Relaxed structures: amorphous SiO2/HfO2 with an oxide layer of 50% Bi and 50% Ti

Each slab has the added oxide between SiO2 below and HfO2 above. Learned potentials melted, quenched and relaxed it. DFT then relaxed only its middle, for up to 12 steps.

A slab (Bi4Hf24O110Si24Ti4), relaxed in r2SCAN:
166
Lattice="10.5 0 0 0 10.5 0 0 0 29" pbc="T T F"
O 0.84 8.941 5.05
O 9.098 7.178 5.292
O 3.725 9.862 5.313
O 5.346 7.885 5.369
O 6.382 10.398 5.503
O 1.665 0.791 5.617
O 8.989 4.465 5.554
O 8.192 1.866 5.709
O 4.191 5.452 5.745
O 2.261 3.598 5.781
O 6.791 5.821 5.769
Si 9.937 8.491 5.829
Si 2.143 9.735 5.754
Si 5.168 9.394 5.936
O 8.937 9.77 5.918
Si 8.383 5.905 6.039
Si 7.77 0.373 6.217
Si 5.375 6.476 6.167
Si 1.586 2.216 6.379
Si 9.028 3.075 6.406
O 0.037 2.566 6.585
Si 2.922 4.879 6.573
O 1.899 6.135 6.812
O 2.336 8.826 7.115
O 10.449 7.977 7.283
Si 1.474 7.513 7.591
O 5.347 9.317 7.565
O 8.534 5.994 7.664
O 7.542 0.557 7.813
O 2.355 1.893 7.765
O 5.153 6.781 7.764
O 8.458 3.424 7.904
O 3.437 4.273 8.004
Si 5.214 8.133 8.68
Si 2.932 2.97 8.819
Si 8.52 4.809 8.774
O 9.992 0.473 9.053
Si 8.363 0.527 9.232
O 1.244 7.133 9.162
O 10.019 5.029 9.422
O 4.274 2.396 9.539
O 6.55 7.815 9.49
O 3.913 8.306 9.579
O 2.081 10.247 9.641
O 1.863 3.367 9.95
Si 10.498 6.475 9.998
O 7.506 4.898 10.067
O 7.991 9.752 10.114
Si 0.574 0.029 10.212
O 7.915 1.729 10.241
O 9.099 7.312 10.191
Si 7.764 8.216 10.447
Si 3.269 9.485 10.476
O 4.463 0.076 10.716
Si 4.473 1.646 10.947
O 0.108 9.257 11.039
O 0.738 1.338 11.187
Si 1.639 2.624 11.366
O 0.716 6.186 11.434
Si 7.341 4.861 11.719
Si 7.458 1.935 11.785
O 5.798 2.03 11.788
O 3.209 2.259 11.882
O 7.134 8.082 11.949
O 2.834 8.967 11.9
O 7.923 3.424 12.229
O 5.794 5.03 12.175
O 0.922 3.651 12.37
Si 1.261 5.219 12.625
O 8.267 5.927 12.597
O 2.878 5.355 12.741
Bi 1.018 8.492 12.82
O 7.998 0.893 12.892
Si 7.885 7.427 13.227
Bi 4.334 4.044 13.364
O 0.217 10.477 13.431
O 9.088 8.5 13.533
O 0.524 5.79 13.933
Ti 8.925 10.376 14.136
O 2.179 2.117 14.636
O 2.24 9.483 14.6
O 7.262 7.143 14.701
Ti 1.255 0.611 14.86
Bi 9.559 5.229 15.252
O 7.784 9.815 15.421
O 10.015 0.742 15.646
O 2.36 7.107 15.742
O 3.523 4.224 15.785
O 4.792 1.214 15.938
Ti 2.708 8.928 16.269
Hf 3.207 2.243 16.406
O 0.674 4.514 16.355
O 9.593 7.041 16.413
Hf 7.816 8.116 16.444
O 2.127 0.396 16.606
Ti 2.584 5.613 16.595
O 4.449 8.698 16.578
Hf 5.47 0.508 17.643
O 6.95 1.755 17.828
O 3.92 6.128 17.849
O 6.87 6.696 17.767
Bi 10.405 0.578 17.929
O 1.808 2.761 17.945
O 1.56 8.728 17.907
O 9.24 9.07 17.888
O 6.672 9.246 17.934
O 1.462 5.888 18.217
Hf 0.27 4.075 18.327
O 4.115 1.821 18.375
Hf 5.096 7.783 18.394
O 9.429 2.656 18.462
Hf 10.412 7.409 18.477
O 9.381 5.517 18.644
O 4.24 9.709 18.872
Hf 7.725 2.163 19.555
Hf 7.648 5.978 19.578
O 9.053 0.482 19.741
Hf 2.806 2.492 19.709
Hf 2.839 5.791 19.746
Hf 2.528 9.223 19.704
Hf 7.873 9.375 19.665
O 3.859 4.144 19.932
O 8.97 7.617 19.908
O 1.683 0.587 20.006
O 7.01 4.09 19.986
O 3.787 7.535 19.972
O 6.515 0.519 20.133
O 1.249 4.062 20.134
O 6.412 7.616 20.116
O 1.186 7.593 20.157
O 2.45 2.322 21.794
O 7.699 2.334 21.785
O 2.452 5.828 21.792
O 7.702 5.82 21.785
O 2.449 9.325 21.793
O 7.697 9.321 21.785
O 5.173 2.327 21.98
O 10.425 2.327 21.98
O 5.176 5.825 21.978
O 10.428 5.828 21.985
O 5.171 9.327 21.981
O 10.422 9.327 21.979
Hf 1.042 0.576 22.276
Hf 6.288 0.577 22.268
Hf 1.045 4.076 22.276
Hf 6.296 4.076 22.271
Hf 1.044 7.577 22.278
Hf 6.291 7.576 22.268
Hf 3.71 2.324 23.376
Hf 8.957 2.326 23.369
Hf 3.712 5.824 23.374
Hf 8.957 5.824 23.372
Hf 3.707 9.324 23.377
Hf 8.955 9.324 23.369
O 2.416 0.575 23.747
O 7.665 0.577 23.734
O 2.421 4.077 23.746
O 7.668 4.078 23.747
O 2.419 7.577 23.749
O 7.667 7.573 23.737
O 4.858 0.576 23.8
O 10.105 0.576 23.798
O 4.863 4.075 23.798
O 10.11 4.074 23.8
O 4.861 7.574 23.797
O 10.107 7.577 23.801

A slab (Bi4Hf24O110Si24Ti4), relaxed in r2SCAN:
166
Lattice="10.5 0 0 0 10.5 0 0 0 29" pbc="T T F"
O 9.739 0.756 5.022
O 1.187 9.284 5.152
O 9.006 8.667 5.35
O 8.738 3.546 5.449
O 8.251 6.157 5.434
Si 10.173 9.781 5.608
O 2.245 6.961 5.809
O 3.973 8.956 5.751
O 6.047 0.08 5.867
Si 9.345 2.083 5.933
O 5.645 2.652 5.958
O 3.972 4.904 5.958
O 6.487 8.022 6.02
Si 2.411 8.58 6.024
Si 8.047 7.609 6.147
Si 8.325 4.835 6.37
Si 5.438 9.182 6.426
O 3.032 2.526 6.476
O 0.265 2.458 6.599
Si 4.377 3.445 6.59
Si 6.451 1.424 6.671
Si 2.793 5.747 6.737
O 8.058 1.578 6.793
Si 1.647 2.975 7.231
O 1.712 4.614 7.209
O 6.914 4.845 7.217
O 10.213 9.863 7.229
O 9.506 5.06 7.483
O 2.159 9.079 7.559
O 8.411 7.379 7.756
O 3.34 6.514 8.05
O 5.422 9.258 8.069
O 5.941 1.275 8.203
O 4.755 3.789 8.15
O 0.404 7.352 8.153
Si 0.667 8.96 8.173
Si 9.608 6.411 8.381
Si 6.05 4.673 8.598
O 1.731 2.239 8.66
O 5.601 6.201 8.85
Si 5.27 0.059 9.049
O 3.816 0.669 9.436
Si 4.159 6.601 9.415
O 0.545 9.241 9.732
Si 2.567 1.597 9.902
O 9.069 6.241 9.895
O 6.992 4.595 9.952
O 4.318 8.043 10.106
O 6.04 9.989 10.376
O 3.667 5.603 10.595
Si 7.66 5.99 10.706
O 1.6 0.696 10.816
O 2.91 2.793 10.943
O 6.751 7.361 10.993
Si 5.593 8.543 11.002
O 0.367 3.677 11.076
Si 1.063 9.732 11.18
O 2.23 8.814 11.843
Si 1.672 3.263 11.936
Bi 8.949 3.404 11.939
O 8.138 5.447 12.138
O 10.265 9.759 12.135
Si 3.647 5.379 12.207
O 4.917 8.848 12.455
O 4.986 4.548 12.643
O 2.284 4.627 12.639
O 6.344 2.091 12.907
Si 3.387 8.429 12.939
O 3.536 6.79 13
O 1.323 2.239 13.113
O 8.911 1.535 13.56
Si 5.61 3.387 13.665
O 9.851 3.955 13.736
Ti 9.453 9.887 13.754
O 7.45 10.064 13.834
Si 7.339 1.231 13.905
O 6.854 4.074 14.428
Bi 0.313 5.769 14.35
O 3.032 9.039 14.37
Bi 6.661 6.231 14.456
O 9.617 8.254 14.498
O 4.378 2.884 14.555
Hf 0.275 2.32 14.812
O 0.124 0.193 14.87
O 6.748 1.361 15.389
O 1.078 4.225 15.617
O 8.667 5.815 15.586
O 2.001 1.538 15.786
O 7.082 7.974 15.822
O 5.284 5.707 15.935
Hf 6.56 9.928 15.995
O 9.179 2.678 16.139
Bi 1.905 9.835 16.069
Hf 3.874 2.099 16.273
O 4.637 0.186 16.441
O 0.498 6.678 16.429
Hf 9.089 7.825 16.442
O 8.481 9.965 16.627
Ti 8.579 4.223 16.695
O 3.011 3.726 17.499
Hf 1.436 5.173 17.511
O 5.18 2.808 17.667
Hf 4.96 5.035 17.69
O 10.364 8.933 17.733
O 7.121 4.232 17.76
O 3.22 6.157 17.936
O 3.283 8.946 17.891
O 10.058 4.33 17.955
O 6.282 9.536 17.998
O 3.041 1.049 18.195
Ti 9.094 0.007 18.321
O 8.46 7.186 18.384
Ti 4.509 10.317 18.453
O 0.028 1.071 18.582
O 7.957 1.367 18.731
O 5.581 6.555 18.886
O 1.139 6.415 19.206
Hf 3.407 2.628 19.324
Hf 6.613 2.725 19.268
Hf 3.045 7.659 19.326
Hf 6.733 8.023 19.281
Hf 10.101 2.842 19.361
Hf 10.286 7.82 19.399
O 5.074 1.233 19.635
O 1.481 3.534 19.759
O 4.912 3.982 19.84
O 8.582 9.295 19.808
O 1.465 8.897 19.906
O 4.802 8.961 19.882
O 8.372 3.697 19.956
O 3.194 2.626 21.491
O 6.682 2.624 21.494
O 10.169 2.626 21.488
O 3.204 7.878 21.484
O 6.694 7.875 21.489
O 10.184 7.876 21.487
O 3.192 5.153 21.687
O 6.688 5.154 21.692
O 10.186 5.152 21.686
O 3.189 10.405 21.678
O 6.688 10.405 21.686
O 10.185 10.404 21.68
Hf 1.437 4.045 21.971
Hf 4.939 4.04 21.98
Hf 8.434 4.039 21.977
Hf 1.438 9.295 21.964
Hf 4.94 9.291 21.968
Hf 8.435 9.29 21.97
Hf 3.186 1.376 23.072
Hf 6.684 1.377 23.079
Hf 10.181 1.377 23.072
Hf 3.195 6.631 23.072
Hf 6.692 6.631 23.079
Hf 10.19 6.629 23.073
O 1.428 2.676 23.439
O 1.445 7.929 23.436
O 4.945 7.927 23.447
O 8.44 7.926 23.45
O 1.435 0.236 23.489
O 4.931 0.231 23.495
O 8.436 0.231 23.497
O 4.933 2.674 23.457
O 8.427 2.674 23.455
O 1.441 5.489 23.495
O 4.939 5.485 23.504
O 8.443 5.484 23.501

A slab (Bi4Hf24O110Si24Ti4), relaxed in r2SCAN:
166
Lattice="10.5 0 0 0 10.5 0 0 0 29" pbc="T T F"
O 0.157 7.94 5.34
O 8.508 2.124 5.373
O 2.84 7.321 5.423
O 8 7.351 5.383
O 0.565 1.267 5.527
O 2.162 9.77 5.537
O 5.884 2.443 5.612
O 5.411 6.386 5.588
O 3.276 1.653 5.744
O 7.429 4.682 5.741
O 9.048 9.944 5.738
Si 1.643 8.293 5.92
Si 9.534 1 6.006
Si 7.337 3.072 6.046
Si 9.2 8.319 5.989
Si 6.974 6.236 6.059
Si 1.981 0.748 6.152
Si 3.934 6.487 6.282
O 3.195 5.057 6.507
Si 4.66 1.943 6.562
O 4.979 0.571 7.378
O 1.437 8.235 7.517
O 9.583 1.3 7.609
O 9.196 7.953 7.592
O 7.467 2.858 7.654
O 4.41 3.12 7.651
O 7.012 6.582 7.66
O 4.149 7.168 7.724
O 1.915 0.639 7.798
Si 3.121 4.091 7.795
O 1.792 3.168 7.927
O 7.395 0.229 8.224
Si 8.22 1.629 8.412
Si 5.835 0.018 8.631
Si 8.152 7.243 8.621
O 5.581 8.973 8.699
Si 1.863 1.843 8.889
Si 4.313 8.037 9.091
Si 1.793 8.319 9.063
O 3.277 4.689 9.277
O 9.212 6.171 9.324
O 3.124 9.229 9.3
O 2.634 7.026 9.61
O 3.181 1.823 9.78
O 8.529 2.305 9.849
O 0.446 8.145 9.931
O 5.58 0.885 9.98
O 0.72 1.495 10.022
O 7.444 7.746 9.97
Si 2.524 5.594 10.344
Si 10.303 6.655 10.398
O 4.923 7.269 10.387
O 0.913 5.457 10.491
Si 4.398 1.647 10.791
O 6.481 5.21 10.774
Si 6.402 6.861 10.875
O 4.708 3.173 11.264
Si 8.547 2.591 11.437
Si 0.509 1.146 11.616
Si 6.004 4 11.764
O 3.253 5.522 11.766
O 7.011 2.711 11.887
O 9.834 7.104 11.873
O 9.438 1.38 12.024
O 4.021 0.706 12.065
O 0.769 10.108 12.058
O 9.145 3.95 12.19
O 6.665 7.284 12.384
O 1.354 2.272 12.46
Ti 0.302 8.422 12.732
O 1.8 7.553 13.244
O 5.914 4.648 13.265
Ti 3.047 6.245 13.425
Si 4.071 0.838 13.679
Si 8.995 4.187 13.811
O 3.613 2.403 14.006
Ti 1.875 3.075 14.009
O 5.619 0.695 14.215
O 8.468 5.659 14.234
Hf 6.536 6.597 14.184
O 9.83 8.442 14.225
O 4.504 6.905 14.266
O 2.354 4.862 14.364
O 3.141 10.321 14.528
O 8.1 3.052 14.614
O 10.397 3.747 14.579
O 6.965 8.483 15.019
Bi 5.941 3.21 15.125
O 8.892 0.295 15.155
O 1.317 1.846 15.29
Ti 8.671 9.075 15.518
Hf 9.781 1.967 15.796
O 6.151 5.37 15.931
Hf 6.019 10.454 16.056
Bi 10.257 6.13 16.196
Hf 2.404 0.341 16.36
O 4.295 1.262 16.528
O 7.095 1.612 16.509
O 9.635 8.12 16.848
Bi 4.025 7.25 16.935
O 2.254 8.908 17.026
O 0.369 0.572 17.102
O 4.881 9.229 17.219
O 8.579 5.324 17.268
O 7.505 9.538 17.325
O 9.423 2.731 17.616
O 2.725 3.627 17.655
O 5.768 3.454 17.758
Hf 6.667 5.271 17.873
O 0.622 5.534 18.023
Hf 4.079 2.339 18.347
O 5.692 6.902 18.277
Hf 7.496 2.106 18.402
O 2.701 0.618 18.498
Hf 9.052 8.864 18.711
O 2.806 6.889 18.761
O 5.803 0.998 18.876
O 8.713 0.621 19.013
Hf 2.333 9.023 19.022
Bi 0.217 1.35 19.099
Hf 5.842 9.517 19.119
Hf 2.309 4.88 19.186
O 9.078 6.946 19.232
Hf 9.503 5.076 19.268
O 7.736 3.945 19.437
O 0.434 9.223 19.596
O 3.88 3.673 19.859
O 0.619 3.873 19.858
O 7.471 8.833 19.892
O 4.115 8.988 19.869
O 2.32 5.075 21.495
O 5.817 5.081 21.492
O 9.319 5.075 21.49
O 2.321 10.323 21.494
O 5.818 10.33 21.49
O 9.315 10.326 21.491
O 2.318 2.546 21.686
O 9.319 2.549 21.686
O 5.817 2.553 21.684
O 2.318 7.796 21.688
O 5.818 7.803 21.691
O 9.318 7.798 21.681
Hf 0.569 3.663 21.976
Hf 4.067 3.666 21.976
Hf 7.568 3.667 21.973
Hf 0.569 8.912 21.973
Hf 4.066 8.915 21.978
Hf 7.569 8.917 21.974
Hf 2.317 1.076 23.078
Hf 5.817 1.08 23.074
Hf 9.316 1.078 23.076
Hf 2.317 6.326 23.079
Hf 5.817 6.33 23.079
Hf 9.317 6.329 23.073
O 0.568 5.033 23.447
O 7.568 5.035 23.447
O 0.566 10.282 23.445
O 7.568 10.285 23.449
O 0.568 2.224 23.505
O 4.067 2.226 23.502
O 7.566 2.227 23.499
O 4.069 5.034 23.451
O 0.565 7.475 23.502
O 4.066 7.476 23.506
O 7.571 7.477 23.501
O 4.069 10.284 23.451

A slab (Bi4Hf24O110Si24Ti4), relaxed in r2SCAN:
166
Lattice="10.5 0 0 0 10.5 0 0 0 30" pbc="T T F"
O 2.934 7.616 5.354
O 2.021 5.082 5.508
O 2.283 10.496 5.722
O 10.009 3.853 5.873
O 4.697 5.555 5.912
Si 3.159 6.142 6.038
O 1.854 2.555 6.128
O 7.084 4.106 6.128
Si 2.674 8.983 6.236
Si 1.091 3.98 6.306
O 6.705 0.15 6.487
Si 2.622 1.268 6.706
O 4.266 1.364 6.694
Si 8.585 3.684 6.719
O 9.384 10.019 6.683
Si 6.032 5.204 6.802
O 4.204 9.258 6.813
Si 5.177 0.056 7.093
O 8.49 2.088 7.063
O 6.965 6.523 7.056
O 1.292 8.655 7.067
Si 8.154 0.487 7.214
O 9.471 7.399 7.286
Si 10.236 8.835 7.479
O 2.877 6.383 7.625
O 1.141 4.42 7.872
O 8.774 4.814 7.9
Si 8.352 6.4 7.918
O 2.164 1.002 8.266
O 5.543 4.683 8.276
Si 2.068 5.465 8.688
O 5.476 10.496 8.656
O 8.065 0.122 8.792
O 4.037 2.428 9.148
O 10.206 9.215 9.059
Si 4.632 3.909 9.416
O 8.125 6.774 9.463
O 3.267 4.809 9.624
O 1.169 6.471 9.557
Si 2.909 1.351 9.668
Si 9.082 10.128 9.931
Si 5.107 10.228 10.171
O 3.51 10.457 10.252
O 5.542 8.797 10.728
O 5.505 3.653 10.801
O 5.855 0.918 10.934
O 9.255 0.929 10.922
Si 8.418 7.416 10.909
O 8.406 9.027 10.871
O 2.131 1.917 10.965
Si 0.779 6.282 11.115
O 0.578 4.689 11.278
O 9.863 6.989 11.483
Si 5.707 2.278 11.755
O 7.168 7.088 11.888
O 1.931 6.787 12.123
Si 6.063 8.271 12.188
Si 8.779 1.691 12.323
O 7.222 2.307 12.41
Bi 4.113 5.721 12.53
Si 2.585 1.965 12.571
O 4.264 2.15 12.59
O 9.759 2.955 12.57
Si 0.454 4.009 12.749
O 4.816 7.624 12.967
O 1.938 3.383 13.068
O 6.666 9.485 13.07
O 1.835 0.843 13.472
O 9.153 0.737 13.567
O 0.115 5.08 13.908
O 5.35 5.044 14.199
Bi 1.105 6.881 14.314
O 3.012 5.822 14.4
Hf 0.204 0.418 14.711
Ti 6.348 9.551 14.873
O 4.603 10.115 15.047
O 10.144 9.055 15.07
Si 4.298 5.401 15.375
O 7.155 7.997 15.56
O 7.204 0.21 15.884
O 2.84 1.607 16.305
O 4.069 4.046 16.267
O 10.243 1.273 16.368
Bi 7.297 3.768 16.422
O 4.666 6.615 16.364
Ti 9.098 8.274 16.422
O 1.526 6.582 16.502
O 9.416 6.561 16.463
Ti 3.827 0.024 16.6
O 1.5 3.899 16.662
O 2.456 9.326 16.771
Si 2.863 3.108 16.899
O 9.264 3.852 17.042
Hf 6.299 7.303 17.313
Hf 0.219 5.143 17.532
O 5.176 9.167 17.541
O 6.773 5.39 17.645
Ti 1.62 7.944 17.69
O 4.965 1.18 17.776
O 10.416 8.718 17.756
Hf 6.842 0.248 17.917
O 7.502 2.242 17.851
O 7.825 8.789 17.852
Hf 9.719 1.978 18.144
O 3.221 3.149 18.525
O 8.569 0.446 18.937
O 0.845 6.405 18.977
O 2.92 7.668 18.996
O 0.276 3.606 19.094
Bi 4.236 5.182 19.059
O 0.495 0.738 19.188
O 5.758 7.247 19.39
Hf 4.449 8.941 19.561
Hf 9.351 9.144 19.579
O 3.19 0.049 19.659
Hf 4.372 1.758 19.672
O 8.756 7.259 19.702
O 5.939 10.355 19.912
O 5.406 3.731 20.015
O 0.725 8.866 20.565
O 2.942 5.285 20.795
Hf 7.274 6.64 20.758
Hf 1.646 7.037 20.784
Hf 1.374 0.368 20.879
Hf 1.194 3.697 20.916
O 2.771 2.123 21.03
O 7.998 4.854 21.139
O 3.671 8.344 21.267
O 8.337 9.516 21.278
O 5.342 1.744 21.452
O 0.199 2.025 21.482
O 0.381 5.441 21.454
Hf 6.415 3.754 21.853
Hf 6.669 0.116 22.044
O 5.637 5.837 22.029
O 7.657 2.188 22.184
O 8.137 7.149 22.487
O 6.09 8.654 22.698
O 2.563 10.462 22.697
O 2.199 3.818 22.822
O 2.417 7.078 22.837
O 0.074 10.437 22.82
Hf 3.775 1.826 22.959
Hf 9.38 1.683 23.111
O 4.823 3.644 23.112
Hf 3.717 5.439 23.136
Hf 9.414 5.506 23.077
O 10.46 7.296 23.075
Hf 4.006 8.863 23.145
O 10.069 3.602 23.316
O 5.002 0.286 23.384
O 8.073 0.099 23.48
Hf 9.076 8.805 23.482
O 7.504 5.018 23.856
Hf 6.631 6.882 23.935
O 4.636 7.029 24.197
Hf 1.382 0.036 24.41
Hf 1.206 3.651 24.516
Hf 1.32 7.189 24.535
O 2.594 1.867 24.622
O 0.09 1.685 24.804
O 2.586 5.293 24.845
O 2.675 8.914 24.776
O 0.11 5.476 24.857
O 7.906 8.009 24.887
O 0.148 8.946 24.96

A slab (Bi4Hf24O110Si24Ti4), relaxed in r2SCAN:
166
Lattice="10.5 0 0 0 10.5 0 0 0 29" pbc="T T F"
O 0.076 7.246 5.064
O 2.615 6.814 5.24
O 3.907 4.44 5.645
O 7.717 6.801 5.594
O 5.443 2.107 5.731
O 1.752 9.341 5.706
O 6.523 4.466 5.782
Si 1.427 7.761 5.816
O 3.986 0.092 5.891
O 5.176 6.732 5.883
Si 9.23 7.217 5.994
Si 3.738 6.014 6.073
O 6.92 10.473 6.077
Si 5.208 3.607 6.208
O 9.103 8.836 6.179
Si 6.545 5.991 6.35
Si 5.449 0.635 6.41
Si 2.524 10.424 6.638
Si 8.323 10.082 6.847
O 1.488 1.186 6.864
O 9.348 0.839 7.049
O 9.539 5.99 7.038
O 10.342 3.313 7.078
O 1.266 7.563 7.433
Si 0.108 1.765 7.558
O 3.376 6.123 7.658
O 5.057 3.62 7.824
Si 10.142 4.735 7.858
O 5.37 0.556 8.03
O 6.45 5.825 8
O 2.964 9.984 8.157
O 7.96 9.428 8.274
Si 2.001 6.512 8.429
O 1.083 5.178 8.469
Si 5.653 4.68 8.888
Si 4.172 0.146 9.036
O 10.475 1.89 9.136
O 9.367 5.039 9.363
Si 7.978 9.84 9.836
O 3.867 1.486 9.886
O 6.676 3.881 9.883
O 4.598 5.377 9.861
O 2.225 6.516 10.038
O 4.708 9.512 10.085
O 9.552 10.146 10.089
O 7.107 0.611 10.343
O 2.376 3.524 10.417
Si 10.403 0.977 10.501
O 7.208 8.543 10.522
O 1.518 0.822 10.711
Si 2.631 1.982 10.892
Si 2.034 5.063 10.905
Si 9.653 5.606 10.913
Si 5.705 8.705 11.099
O 0.538 4.934 11.445
Si 4.64 5.772 11.426
Si 7.068 4.089 11.452
O 9.836 7.145 11.486
O 5.024 7.321 11.565
O 9.775 1.804 11.708
O 8.365 5.002 11.707
Bi 5.747 1.225 11.839
O 3.191 5.383 12.044
O 5.776 4.871 12.124
O 7.162 2.728 12.293
O 3.255 1.861 12.353
O 5.776 9.493 12.534
O 10.299 9.652 12.544
Si 10.13 8.075 12.882
Bi 9.556 0.849 13.583
O 1.063 7.67 13.624
O 2.617 9.886 13.667
O 8.878 7.928 13.885
Ti 2.6 1.167 14.127
O 0.918 1.611 14.138
Ti 5.405 8.266 14.115
O 6.337 6.807 14.357
O 3.656 7.614 14.351
Si 2.252 8.47 14.428
O 3.961 2.651 14.616
Bi 7.48 4.642 14.646
Bi 3.919 4.838 14.902
O 8.695 2.961 15.178
O 6.276 9.151 15.332
Hf 7.94 7.79 15.686
O 6.613 1.449 15.829
O 3.095 0.679 15.918
O 8.495 5.882 15.902
O 1.986 8.725 16.009
O 5.781 4.217 16.093
O 2.407 4.528 16.157
Hf 4.735 1.849 16.296
Si 8.104 1.927 16.279
O 9.21 0.776 16.428
O 9.485 8.694 16.559
Hf 2.651 9.735 17.574
O 7.947 2.784 17.684
O 7.07 7.983 17.674
O 4.151 3.056 17.782
Ti 9.462 9.929 17.81
O 4.539 0.477 17.904
O 0.605 3.096 17.927
O 4.365 8.532 17.916
O 0.768 0.086 18.007
O 0.569 5.659 18.049
O 4.12 5.659 18.004
O 7.594 0.005 18.219
Hf 2.27 4.43 18.156
O 7.635 5.336 18.238
Hf 5.806 4.49 18.253
Hf 9.456 4.324 18.369
Ti 5.957 9.449 18.475
O 2.168 8.212 18.988
O 9.429 8.222 19.159
Hf 0.729 1.69 19.422
Hf 7.671 7.035 19.399
Hf 4.064 7.111 19.402
Hf 7.702 1.636 19.502
Hf 4.163 1.775 19.515
O 5.998 2.951 19.532
Hf 0.586 7.077 19.471
O 2.457 2.982 19.637
O 2.535 0.464 19.836
O 9.374 2.985 19.798
O 9.478 0.483 19.858
O 2.407 5.79 19.906
O 5.808 5.792 19.889
O 5.954 8.306 19.877
O 5.899 0.44 19.976
O 9.404 5.737 19.954
O 0.674 1.639 21.583
O 4.165 1.638 21.583
O 7.671 1.634 21.581
O 0.677 6.886 21.564
O 4.16 6.886 21.565
O 7.67 6.88 21.562
O 0.672 4.356 21.776
O 4.172 4.357 21.776
O 7.672 4.352 21.767
O 0.675 9.61 21.766
O 4.17 9.611 21.766
O 7.672 9.607 21.759
Hf 5.923 5.468 22.05
Hf 9.422 5.467 22.05
Hf 2.422 0.23 22.064
Hf 5.923 0.224 22.058
Hf 9.424 0.224 22.059
Hf 2.422 5.474 22.055
Hf 7.673 8.133 23.146
Hf 0.672 2.887 23.17
Hf 4.172 2.887 23.17
Hf 7.672 2.885 23.166
Hf 0.674 8.134 23.151
Hf 4.17 8.135 23.151
O 2.421 1.591 23.546
O 5.922 1.589 23.536
O 9.422 1.587 23.538
O 2.421 6.841 23.529
O 5.92 6.84 23.516
O 9.423 6.837 23.518
O 2.422 4.036 23.589
O 5.925 4.033 23.588
O 9.419 4.032 23.588
O 2.422 9.284 23.582
O 5.924 9.28 23.578
O 9.421 9.277 23.576
